Relaxed surfaces of HfAl2Ge (I-4m2)

Miller indices refer to the conventional cell with roughly a = 3.9 Å, c = 8.8 Å. A slab's termination, or an adsorbate's site, needn't be the most stable one. Unless it was free, the lattice is the bulk crystal's, which may come from another functional.

A (112) slab (8 Al, 4 Ge and 4 Hf atoms), relaxed in r2SCAN:
16
Lattice="5.1595 0 0 0 5.5451 0 0 0 22.0147" pbc="T T F"
Al 0.024 2.839 7.172
Al 2.546 4.174 7.431
Ge 2.511 1.3 7.533
Hf 5.089 0.041 7.61
Hf 3.681 2.771 9.745
Ge 1.057 4.128 9.831
Al 3.484 5.541 9.838
Al 1.054 1.387 9.866
Al 4.795 4.16 12.148
Ge 4.792 1.355 12.184
Al 2.365 2.769 12.177
Hf 2.168 5.543 12.27
Hf 0.76 2.813 14.405
Ge 3.338 4.072 14.481
Al 3.303 1.402 14.583
Al 0.666 0.067 14.843

A (112) slab with F added as an adsorbate (16 Al, 1 F, 8 Ge and 8 Hf atoms), relaxed in r2SCAN with the first 16 atoms held:
33
Lattice="5.1595 5.5451 0 -5.1595 5.5451 0 0 0 22.0147" pbc="T T F"
Al 0.024 2.839 5.922
Al 0.024 8.384 5.922
Al -2.613 4.174 6.181
Al 2.546 4.174 6.181
Ge -2.648 6.845 6.283
Ge 2.511 6.845 6.283
Hf -0.071 5.586 6.36
Hf 5.089 5.586 6.36
Hf -1.478 2.771 8.495
Hf -1.478 8.316 8.495
Al 1.054 1.387 8.616
Ge 1.057 4.128 8.581
Al -1.675 5.541 8.588
Al 3.484 5.541 8.588
Al 1.054 6.932 8.616
Ge 1.057 9.673 8.581
Ge -0.394 1.373 10.925
Al 2.381 2.79 10.921
Al -0.361 4.161 10.853
Al 2.308 8.326 10.893
Al -0.371 9.732 10.926
Hf 2.16 5.56 10.972
Ge -0.357 6.921 10.95
Hf -3.001 5.551 11.121
Hf 0.784 2.862 13.126
Ge -1.659 4.108 13.116
Ge 3.276 4.179 13.225
Hf 0.819 8.428 13.219
Al -1.77 7.023 13.321
Al 3.283 6.988 13.337
Al -4.662 5.676 13.624
Al 0.785 5.669 13.62
F 0.848 9.908 14.82

A (112) slab with F added as an adsorbate (16 Al, 1 F, 8 Ge and 8 Hf atoms), relaxed in r2SCAN with the first 16 atoms held:
33
Lattice="5.1595 5.5451 0 -5.1595 5.5451 0 0 0 22.0147" pbc="T T F"
Al 0.024 2.839 5.922
Al 0.024 8.384 5.922
Al -2.613 4.174 6.181
Al 2.546 4.174 6.181
Ge -2.648 6.845 6.283
Ge 2.511 6.845 6.283
Hf -0.071 5.586 6.36
Hf 5.089 5.586 6.36
Hf -1.478 2.771 8.495
Hf -1.478 8.316 8.495
Al 1.054 1.387 8.616
Ge 1.057 4.128 8.581
Al -1.675 5.541 8.588
Al 3.484 5.541 8.588
Al 1.054 6.932 8.616
Ge 1.057 9.673 8.581
Ge -0.361 1.352 10.935
Al 2.258 2.777 10.932
Al -0.377 4.154 10.898
Ge -0.384 6.942 10.904
Al 2.373 8.32 10.922
Al -0.378 9.698 10.868
Hf -2.986 5.543 10.985
Hf 2.159 5.545 11.078
Hf 0.759 8.417 13.126
Ge -1.878 4.136 13.248
Ge 3.434 4.127 13.153
Al -1.918 7.031 13.308
Al 3.323 6.988 13.316
Hf 0.765 2.889 13.446
Al 0.338 5.7 13.362
Al -4.488 5.641 13.539
F 0.79 3.293 15.318
